Relaxed structures: Pnma Ru2Si(001) on Fm-3m NdS(100)

3 cells of Ru2Si(001) on 4 of NdS(100), with [010] along [011]; the film is strained by +2.8% and +1.3% in the plane and −1.9% along its normal. The learned potential PET-MAD placed the film on the substrate, for up to three pairs of terminations. DFT then relaxed up to 6 Å on each side of the interface, with the rest of the substrate held and the rest of the film rigid, and the same atoms of each slab alone.

The interface (20 Nd, 48 Ru, 20 S and 24 Si atoms), relaxed in r2SCAN+rVV10:
112
Lattice="4.0555 0 0 0 16.2221 0 0 0 40.96" pbc="T T F"
S 2.029 2.035 6.758
S 2.029 6.091 6.758
S 2.029 10.146 6.758
S 2.029 14.202 6.758
Nd 0 0.007 7.016
Nd 0 4.062 7.016
Nd 0 8.118 7.016
Nd 0 12.173 7.016
S 0 0.006 9.845
Nd 2.029 2.033 9.827
S 0 4.062 9.845
Nd 2.029 6.089 9.827
S 0 8.117 9.845
Nd 2.029 10.144 9.827
S 0 12.173 9.845
Nd 2.029 14.2 9.827
Nd 0 0 12.784
S 2.028 2.028 12.784
Nd 0 4.056 12.784
S 2.028 6.083 12.784
Nd 0 8.111 12.784
S 2.028 10.139 12.784
Nd 0 12.167 12.784
S 2.028 14.194 12.784
Nd 2.028 2.034 15.58
Nd 2.028 6.062 15.648
Nd 2.028 10.119 15.627
Nd 2.028 14.22 15.632
S 0 0.015 15.677
S 0 4.056 15.731
S 0 8.092 15.748
S 0 12.177 15.714
S 2.028 2.02 18.319
S 2.028 10.19 18.369
S 2.028 14.308 18.404
S 2.028 6.018 18.512
Nd 0 8.157 18.92
Nd 0 12.236 18.903
Nd 0 0.051 18.965
Nd 0 3.969 19.085
Ru 2.028 9.926 20.703
Ru 2.028 14.845 20.763
Ru 2.028 4.912 21.008
Si 2.028 2.378 21.219
Si 2.028 12.522 21.204
Si 2.028 7.643 21.288
Ru 0 0.748 21.699
Ru 0 6.13 21.808
Ru 0 11.434 21.918
Ru 0 8.725 22.332
Ru 0 14.103 22.312
Ru 0 3.35 22.352
Si 2.027 15.393 23.123
Si 2.028 9.933 23.186
Si 2.028 4.425 23.318
Ru 2.028 1.57 23.423
Ru 2.028 6.935 23.48
Ru 2.028 12.389 23.533
Ru 0 15.982 24.319
Ru 0 5.285 24.367
Ru 0 10.623 24.396
Si 0 2.208 24.615
Si 0 7.732 24.601
Si 0 13.142 24.61
Ru 2.028 8.874 25.434
Ru 2.028 14.3 25.438
Ru 2.029 3.439 25.462
Ru 2.027 0.748 26.032
Ru 2.027 6.155 26.032
Ru 2.027 11.563 26.032
Si 4.053 4.944 26.835
Si 4.053 10.351 26.835
Si 4.053 15.758 26.835
Ru 0.001 2.511 27.048
Ru 0.001 7.919 27.048
Ru 0.001 13.326 27.048
Ru 2.025 4.233 28.033
Ru 2.025 9.64 28.033
Ru 2.025 15.047 28.033
Si 2.029 1.8 28.24
Si 2.029 7.208 28.24
Si 2.029 12.615 28.24
Ru 4.055 0.585 29.046
Ru 4.055 5.992 29.046
Ru 4.055 11.399 29.046
Ru 4.054 3.297 29.613
Ru 4.054 8.704 29.613
Ru 4.054 14.112 29.613
Si 2.029 4.466 30.483
Si 2.029 9.873 30.483
Si 2.029 15.281 30.483
Ru 2.025 1.522 30.723
Ru 2.025 6.93 30.723
Ru 2.025 12.337 30.723
Ru 0 5.186 31.616
Ru 0 10.594 31.616
Ru 0 16.001 31.616
Si 4.052 2.282 31.747
Si 4.052 7.689 31.747
Si 4.052 13.096 31.747
Ru 2.025 3.485 32.76
Ru 2.025 8.893 32.76
Ru 2.025 14.3 32.76
Ru 2.029 0.689 33.269
Ru 2.029 6.096 33.269
Ru 2.029 11.504 33.269
Si 4.05 4.346 33.876
Si 4.05 9.754 33.876
Si 4.05 15.161 33.876
Ru 0 1.844 33.986
Ru 0 7.251 33.986
Ru 0 12.659 33.986

The strained slab of Pnma Ru2Si(001) alone (48 Ru and 24 Si atoms), relaxed in r2SCAN+rVV10:
72
Lattice="4.0555 0 0 0 16.2221 0 0 0 25.92" pbc="T T F"
Ru 2.029 4.962 6.478
Ru 2.029 10.369 6.478
Ru 2.029 15.777 6.478
Si 2.029 2.438 6.607
Si 2.029 7.845 6.607
Si 2.029 13.253 6.607
Ru 0.001 0.811 7.264
Ru 0.001 6.219 7.264
Ru 0.001 11.626 7.264
Ru 0.001 3.365 7.733
Ru 0.001 8.772 7.733
Ru 0.001 14.179 7.733
Si 2.029 4.551 8.729
Si 2.029 9.958 8.729
Si 2.029 15.365 8.729
Ru 2.029 1.638 8.865
Ru 2.029 7.046 8.865
Ru 2.029 12.453 8.865
Ru 0.001 5.326 9.769
Ru 0.001 10.733 9.769
Ru 0.001 16.141 9.769
Si 0.002 2.37 10.012
Si 0.002 7.777 10.012
Si 0.002 13.185 10.012
Ru 2.03 3.523 10.877
Ru 2.03 8.93 10.877
Ru 2.03 14.337 10.877
Ru 2.028 0.822 11.453
Ru 2.028 6.229 11.453
Ru 2.028 11.636 11.453
Si 4.054 5.017 12.256
Si 4.054 10.425 12.256
Si 4.054 15.832 12.256
Ru 0.002 2.585 12.469
Ru 0.002 7.992 12.469
Ru 0.002 13.399 12.469
Ru 2.026 4.306 13.455
Ru 2.026 9.714 13.455
Ru 2.026 15.121 13.455
Si 2.03 1.874 13.662
Si 2.03 7.282 13.662
Si 2.03 12.689 13.662
Ru 0.001 0.658 14.467
Ru 0.001 6.066 14.467
Ru 0.001 11.473 14.467
Ru 0 3.37 15.034
Ru 0 8.778 15.034
Ru 0 14.185 15.034
Si 2.03 4.54 15.904
Si 2.03 9.947 15.904
Si 2.03 15.354 15.904
Ru 2.026 1.596 16.145
Ru 2.026 7.003 16.145
Ru 2.026 12.411 16.145
Ru 0.001 5.26 17.038
Ru 0.001 10.667 17.038
Ru 0.001 16.075 17.038
Si 4.054 2.355 17.168
Si 4.054 7.763 17.168
Si 4.054 13.17 17.168
Ru 2.026 3.559 18.181
Ru 2.026 8.966 18.181
Ru 2.026 14.373 18.181
Ru 2.031 0.762 18.691
Ru 2.031 6.17 18.691
Ru 2.031 11.577 18.691
Si 4.051 4.42 19.297
Si 4.051 9.828 19.297
Si 4.051 15.235 19.297
Ru 0.001 1.917 19.407
Ru 0.001 7.325 19.407
Ru 0.001 12.732 19.407
